Relaxed structures: Fm-3m TiN(100) on I4/mmm SnF4(001)

2 cells of TiN(100) on 1 of SnF4(001), with [010] along [100]; the film is strained by −4.0% and −4.0% in the plane and +1.5% along its normal. The learned potential PET-MAD placed the film on the substrate, for up to three pairs of terminations. DFT then relaxed up to 6 Å on each side of the interface, with the rest of the substrate held and the rest of the film rigid, and the same atoms of each slab alone.

The interface (20 F, 12 N, 5 Sn and 12 Ti atoms), relaxed in r2SCAN+rVV10:
49
Lattice="4.0647 0 0 0 4.0647 0 0 0 46.08" pbc="T T F"
F 4.053 0 6.995
F 4.063 2.03 8.858
F 2.028 4.061 8.858
Sn 4.061 4.061 8.873
F 4.061 0.003 10.763
F 2.03 2.034 10.896
F 2.032 0 12.787
F 0 2.032 12.787
Sn 2.032 2.032 12.787
F 0 0 14.69
F 2.032 2.032 14.687
Sn 0 0 16.59
F 2.032 0 16.59
F 0 2.032 16.59
F 0 0 18.49
F 2.032 2.032 18.493
F 2.032 0 20.393
F 0 2.032 20.393
Sn 2.032 2.032 20.393
F 4.055 0.003 22.184
F 2.037 2.031 22.307
Sn 4.058 0.001 24.103
F 2.026 0.002 24.383
F 4.058 2.034 24.383
F 4.062 0 26.178
N 4.063 2.031 28.239
N 2.031 4.064 28.239
Ti 4.063 4.064 28.207
Ti 2.031 2.032 28.346
N 2.031 2.031 30.412
Ti 4.063 2.031 30.398
Ti 2.031 4.064 30.398
N 4.063 4.064 30.373
Ti 2.031 2.031 32.57
N 4.063 2.031 32.576
N 2.031 4.064 32.576
Ti 4.063 4.064 32.558
N 2.031 2.031 34.721
Ti 4.063 2.032 34.749
Ti 2.031 4.064 34.749
N 4.064 4.063 34.721
Ti 2.028 2.029 36.858
N 4.062 2.029 36.877
N 2.029 4.061 36.877
Ti 4.06 4.061 36.858
Ti 4.062 2.03 38.896
Ti 2.03 4.062 38.896
N 2.03 2.031 39.125
N 4.063 4.064 39.125

The strained slab of Fm-3m TiN(100) alone (12 N and 12 Ti atoms), relaxed in r2SCAN+rVV10:
24
Lattice="4.0647 0 0 0 4.0647 0 0 0 24" pbc="T T F"
N 2.038 0.006 6.548
N 0.006 2.039 6.548
Ti 0.006 0.006 6.728
Ti 2.038 2.039 6.728
N 0.006 0.007 8.739
N 2.038 2.039 8.739
Ti 2.038 0.006 8.812
Ti 0.006 2.039 8.812
Ti 0.005 0.006 10.889
Ti 2.038 2.039 10.889
N 2.038 0.007 10.951
N 0.006 2.039 10.951
N 0.006 0.006 13.06
Ti 2.038 0.007 13.089
Ti 0.005 2.039 13.089
N 2.039 2.038 13.06
Ti 0.003 0.004 15.197
N 2.036 0.004 15.216
N 0.004 2.037 15.216
Ti 2.035 2.037 15.197
Ti 2.037 0.005 17.235
Ti 0.005 2.037 17.235
N 0.005 0.006 17.464
N 2.037 2.039 17.464
